Relaxed surfaces of Sr2Ca3V3O13 (P-3)

Miller indices refer to the conventional cell with roughly a = 9.7 Å, c = 7.2 Å. A slab's termination, or an adsorbate's site, needn't be the most stable one. Unless it was free, the lattice is the bulk crystal's, which may come from another functional.

A (0001) slab with H added as an adsorbate (Ca12HO52Sr8V12, net moment 1 μB), relaxed in r2SCAN+U with the first 25 atoms held:
85
Lattice="9.7593 0 0 -4.8796 8.4518 0 0 0 29.8761" pbc="T T F"
Sr -0.042 5.648 6.595
O -0.583 2.743 7.004
O 2.825 6.605 7.011
O -2.189 7.548 6.995
O 1.457 4.417 8.085
O -1.82 4.976 8.113
O 0.343 7.526 8.111
V -1.648 3.236 8.224
V 2.893 5.419 8.215
V -1.249 8.249 8.22
O 3.511 1.477 8.252
O 6.709 2.304 8.27
O 4.395 4.656 8.269
Ca 1.166 2.074 8.532
Ca -3.686 6.414 8.534
Ca 2.525 8.434 8.538
O 0.004 0.004 9.347
O -0.747 2.991 9.67
O 2.663 6.309 9.67
O -1.916 7.603 9.67
Sr 0 5.635 10.025
Sr 4.88 2.817 10.183
O 6.796 0.849 10.538
O 2.217 2.142 10.538
O 5.627 5.461 10.538
O -4.879 8.45 10.872
Ca -1.154 2.057 11.779
Ca 3.679 6.407 11.773
Ca -2.521 8.433 11.768
V 6.078 0.214 11.946
O 0.575 3.98 11.871
V 6.543 5.161 11.94
O -1.716 5.962 11.859
O 1.144 6.964 11.875
V 2.017 3.073 11.953
O 4.53 0.969 12.068
O 6.673 3.443 12.062
O 3.449 4.035 12.09
O 7.09 0.715 13.211
O 1.902 1.933 13.198
O 5.61 5.795 13.204
Sr -0.012 5.636 13.625
Sr 4.915 2.82 13.772
O -2.186 7.735 14.13
O -0.736 2.661 14.185
O 2.963 6.509 14.158
O 1.447 4.393 15.261
O -1.807 5.015 15.297
O 0.367 7.502 15.301
V 2.849 5.372 15.409
V -1.186 8.232 15.402
O 3.726 1.487 15.495
V -1.646 3.312 15.45
O 4.306 4.484 15.515
Ca 7.396 0.019 15.568
Ca 1.222 2.061 15.633
O 6.621 2.486 15.567
Ca 6.047 6.397 15.561
O 9.74 0.012 16.486
O -0.686 3.074 16.846
O 2.612 6.306 16.813
O -1.915 7.569 16.79
Sr 4.815 2.817 17.35
Sr -0.006 5.673 17.399
O 6.806 0.767 17.73
O 2.177 2.19 17.741
O 5.677 5.498 17.701
O 4.859 8.442 18.007
Ca 2.323 0.047 18.781
Ca 8.543 1.998 18.769
Ca 3.743 6.358 18.793
V 6.126 0.161 19.183
O 4.538 0.867 19.249
V 6.549 5.224 19.154
O -1.784 6.144 19.157
O 1.387 6.919 19.226
V 2.054 3.03 19.31
O 6.727 3.484 19.254
O 0.311 3.864 19.34
O 3.528 4.023 19.295
H 0.132 4.486 20.055
O 7.019 0.939 20.399
O 5.498 5.733 20.367
O 2.093 1.778 20.46
Sr 5.004 2.739 20.787

A (0001) slab with H added as an adsorbate (Ca12HO52Sr8V12, net moment 1 μB), relaxed in r2SCAN+U with the first 25 atoms held:
85
Lattice="9.7593 0 0 -4.8796 8.4518 0 0 0 29.8761" pbc="T T F"
Sr -0.042 5.648 6.595
O -0.583 2.743 7.004
O 2.825 6.605 7.011
O -2.189 7.548 6.995
O 1.457 4.417 8.085
O -1.82 4.976 8.113
O 0.343 7.526 8.111
V -1.648 3.236 8.224
V 2.893 5.419 8.215
V -1.249 8.249 8.22
O 3.511 1.477 8.252
O 6.709 2.304 8.27
O 4.395 4.656 8.269
Ca 1.166 2.074 8.532
Ca -3.686 6.414 8.534
Ca 2.525 8.434 8.538
O 0.004 0.004 9.347
O -0.747 2.991 9.67
O 2.663 6.309 9.67
O -1.916 7.603 9.67
Sr 0 5.635 10.025
Sr 4.88 2.817 10.183
O 6.796 0.849 10.538
O 2.217 2.142 10.538
O 5.627 5.461 10.538
O -4.878 8.451 10.872
Ca -1.153 2.057 11.778
Ca 3.678 6.408 11.773
Ca -2.52 8.432 11.77
V 6.08 0.213 11.947
O 0.577 3.981 11.869
V 6.543 5.162 11.941
O -1.717 5.963 11.865
O 1.142 6.964 11.874
V 2.019 3.074 11.952
O 4.532 0.969 12.073
O 6.673 3.443 12.063
O 3.45 4.036 12.088
O 7.101 0.71 13.208
O 1.905 1.935 13.199
O 5.609 5.795 13.205
Sr -0.006 5.63 13.628
Sr 4.911 2.824 13.774
O -2.201 7.744 14.144
O -0.733 2.671 14.18
O 2.958 6.498 14.152
O 1.451 4.388 15.27
O -1.804 5.018 15.302
O 0.364 7.503 15.292
V -1.644 3.314 15.449
V 2.852 5.369 15.411
V -1.188 8.234 15.408
O 3.728 1.489 15.503
O 4.313 4.486 15.523
Ca 7.394 0.015 15.566
Ca 1.222 2.056 15.627
O 6.624 2.486 15.56
Ca 6.047 6.397 15.571
O 9.746 0.007 16.487
O -0.683 3.069 16.843
O 2.616 6.317 16.806
O -1.901 7.569 16.805
Sr 4.829 2.81 17.349
Sr -0.016 5.675 17.409
O 6.8 0.766 17.719
O 2.164 2.169 17.741
O 5.682 5.502 17.713
O 4.866 8.436 18.008
Ca 2.341 0.047 18.796
Ca 8.538 1.984 18.761
Ca 3.74 6.362 18.788
V 6.132 0.16 19.181
O 6.714 3.465 19.242
O 3.504 4.045 19.24
V 6.544 5.204 19.168
O -1.794 6.134 19.185
O 1.382 6.915 19.21
O 4.545 0.871 19.256
V 2.042 3.036 19.286
O 0.284 3.844 19.353
H 0.091 4.47 20.061
O 7.061 0.905 20.382
O 5.476 5.67 20.389
O 2.165 1.825 20.478
Sr 4.927 2.779 20.769

A (0001) slab with H added as an adsorbate (Ca12HO52Sr8V12, net moment 1 μB), relaxed in r2SCAN+U with the first 25 atoms held:
85
Lattice="9.7593 0 0 -4.8796 8.4518 0 0 0 29.8761" pbc="T T F"
Sr -0.042 5.648 6.595
O -0.583 2.743 7.004
O 2.825 6.605 7.011
O -2.189 7.548 6.995
O 1.457 4.417 8.085
O -1.82 4.976 8.113
O 0.343 7.526 8.111
V -1.648 3.236 8.224
V 2.893 5.419 8.215
V -1.249 8.249 8.22
O 3.511 1.477 8.252
O 6.709 2.304 8.27
O 4.395 4.656 8.269
Ca 1.166 2.074 8.532
Ca -3.686 6.414 8.534
Ca 2.525 8.434 8.538
O 0.004 0.004 9.347
O -0.747 2.991 9.67
O 2.663 6.309 9.67
O -1.916 7.603 9.67
Sr 0 5.635 10.025
Sr 4.88 2.817 10.183
O 6.796 0.849 10.538
O 2.217 2.142 10.538
O 5.627 5.461 10.538
O 9.753 0.003 10.872
Ca -1.166 2.061 11.786
O -1.709 5.943 11.849
Ca 3.683 6.402 11.758
Ca -2.53 8.413 11.773
V 6.057 0.207 11.927
O 0.579 3.968 11.903
V 6.539 5.171 11.948
O 1.125 6.962 11.853
O 4.51 0.959 12.025
V 2.024 3.061 11.963
O 6.658 3.451 12.095
O 3.458 4.019 12.099
O 7.03 0.718 13.221
O 1.931 1.914 13.21
O 5.621 5.88 13.185
Sr -0.003 5.678 13.643
Sr 4.91 2.739 13.775
O 2.887 6.462 14.077
O -2.062 7.7 14.115
O -0.723 2.553 14.226
O -1.812 4.958 15.227
O 1.447 4.352 15.278
V 2.853 5.337 15.341
O 4.319 4.465 15.446
O 0.389 7.471 15.423
Ca 7.415 0.013 15.538
V -1.636 3.271 15.455
V -1.167 8.205 15.455
O 3.738 1.464 15.551
Ca 1.232 2.016 15.621
O 6.624 2.458 15.58
Ca 6.072 6.343 15.577
O -0.013 0.035 16.379
O 2.66 6.295 16.733
O -1.997 7.543 16.782
O -0.7 3.084 16.882
Sr 4.894 2.896 17.36
Sr 0.144 5.546 17.477
O 6.936 0.764 17.746
O 5.652 5.412 17.712
O 2.29 2.201 17.793
O 0.053 0.056 17.894
Ca 3.817 6.47 18.642
Ca 8.551 2.075 18.846
Ca -2.563 8.373 18.799
V 6.19 0.1 19.132
O 4.564 0.711 19.125
O -1.627 6.056 19.118
V 6.667 5.223 19.174
O 1.521 6.876 19.166
V 2.106 3 19.297
O 0.55 3.667 19.337
O 6.61 3.465 19.425
O 3.508 4.043 19.443
O 5.626 6.608 20.124
O 6.956 0.875 20.438
O 2.336 1.77 20.46
Sr 4.88 2.396 20.801
H 5.764 6.648 21.071
